Relaxed structures: P63/mmc Re(10-10) on Fm-3m Au(110)

5 cells of Re(10-10) on 5 of Au(110), with [1-21-3] along [1-1-2]; the film is strained by +1.7% and −3.9% in the plane and +1.1% along its normal. The learned potential PET-MAD placed the film on the substrate, for up to three pairs of terminations. DFT then relaxed up to 6 Å on each side of the interface, with the rest of the substrate held and the rest of the film rigid, and the same atoms of each slab alone.

The interface (Au40Re50), relaxed in r2SCAN+rVV10:
90
Lattice="2.9074 4.1116 0 -8.722 8.2232 0 0 0 35.84" pbc="T T F"
Au -1.447 2.052 6.749
Au -4.355 6.164 6.749
Au -1.447 6.164 6.749
Au -7.262 10.275 6.749
Au -4.355 10.275 6.749
Au -2.903 4.108 8.008
Au 0.004 4.108 8.008
Au -8.717 8.22 8.008
Au -5.81 8.22 8.008
Au -2.903 8.22 8.008
Au -1.45 2.054 9.592
Au -4.357 6.166 9.592
Au -1.45 6.166 9.592
Au -7.264 10.278 9.592
Au -4.357 10.278 9.592
Au 0.002 0.001 11.006
Au -2.906 4.112 11.006
Au 0.002 4.112 11.006
Au -5.813 8.224 11.006
Au -2.906 8.224 11.006
Au -1.459 2.036 12.412
Au -4.369 6.188 12.441
Au -1.462 6.16 12.49
Au -7.263 10.231 12.503
Au -4.381 10.334 12.511
Au -0.03 4.04 13.792
Au -2.925 8.292 13.78
Au -2.989 4.118 13.949
Au -5.779 8.274 13.949
Au -5.806 12.275 13.996
Au -1.646 2.005 15.207
Au -4.317 6.306 15.321
Au -1.531 6.025 15.483
Au -7.125 10.162 15.469
Au -4.169 10.776 15.962
Au -0.084 3.854 16.531
Au -2.726 8.32 16.471
Au 2.573 4.352 16.864
Au -2.914 3.903 17.048
Au -5.409 8.585 17.074
Re 0.214 2.235 18.717
Re -3.348 9.656 18.724
Re -0.993 4.724 18.847
Re -2.062 7.169 18.792
Re -7.336 7.965 18.849
Re -2.396 2.649 19.604
Re 1.669 4.301 19.565
Re -3.586 5.125 19.578
Re -4.701 7.568 19.587
Re -5.928 10.026 19.587
Re -0.356 3.476 21.114
Re -2.7 8.406 21.11
Re -7.945 9.221 21.139
Re -1.548 5.936 21.189
Re -6.768 6.754 21.155
Re -2.986 3.884 21.941
Re -5.322 8.806 21.942
Re 1.08 5.523 21.974
Re -4.151 6.348 21.988
Re -6.476 11.286 21.956
Re 0.209 2.234 23.547
Re -3.293 9.633 23.55
Re -0.961 4.698 23.559
Re -2.113 7.175 23.554
Re -7.351 7.993 23.558
Re -2.408 2.646 24.372
Re 1.662 4.291 24.372
Re -3.571 5.113 24.372
Re -4.734 7.58 24.372
Re -5.897 10.047 24.372
Re -0.375 3.468 25.968
Re -1.538 5.935 25.968
Re -6.771 6.757 25.968
Re -2.701 8.402 25.968
Re -7.934 9.224 25.968
Re -2.988 3.878 26.808
Re 1.082 5.523 26.808
Re -4.151 6.345 26.808
Re -5.314 8.812 26.808
Re -6.477 11.279 26.808
Re 0.21 2.237 28.388
Re -0.952 4.704 28.388
Re -2.115 7.171 28.388
Re -7.349 7.994 28.388
Re -3.278 9.638 28.388
Re -2.407 2.644 29.059
Re 1.663 4.289 29.059
Re -3.57 5.111 29.059
Re -4.733 7.578 29.059
Re -5.896 10.045 29.059

The strained slab of P63/mmc Re(10-10) alone (Re50), relaxed in r2SCAN+rVV10:
50
Lattice="2.9074 4.1116 0 -8.722 8.2232 0 0 0 24" pbc="T T F"
Re 0.203 2.232 6.891
Re -0.96 4.699 6.891
Re -2.123 7.166 6.891
Re -7.356 7.988 6.891
Re -3.286 9.632 6.891
Re -2.413 2.643 7.596
Re 1.657 4.287 7.596
Re -3.576 5.11 7.596
Re -4.739 7.577 7.596
Re -5.902 10.044 7.596
Re -0.379 3.465 9.175
Re -1.541 5.932 9.175
Re -6.775 6.754 9.175
Re -2.704 8.399 9.175
Re -7.938 9.221 9.175
Re -2.995 3.876 9.983
Re 1.075 5.521 9.983
Re -4.158 6.343 9.983
Re -5.321 8.81 9.983
Re -6.484 11.277 9.983
Re 0.203 2.231 11.592
Re -0.96 4.698 11.592
Re -2.123 7.165 11.592
Re -7.356 7.988 11.592
Re -3.286 9.632 11.592
Re -2.413 2.643 12.404
Re 1.657 4.287 12.404
Re -3.576 5.11 12.404
Re -4.739 7.577 12.404
Re -5.902 10.044 12.404
Re -0.38 3.464 14
Re -1.542 5.931 14
Re -6.776 6.753 14
Re -2.705 8.398 14
Re -7.939 9.22 14
Re -2.993 3.875 14.84
Re 1.077 5.519 14.84
Re -4.156 6.342 14.84
Re -5.319 8.809 14.84
Re -6.482 11.276 14.84
Re 0.206 2.234 16.42
Re -0.957 4.701 16.42
Re -2.12 7.168 16.42
Re -7.353 7.99 16.42
Re -3.283 9.635 16.42
Re -2.412 2.641 17.092
Re 1.658 4.285 17.092
Re -3.575 5.108 17.092
Re -4.738 7.575 17.092
Re -5.901 10.042 17.092
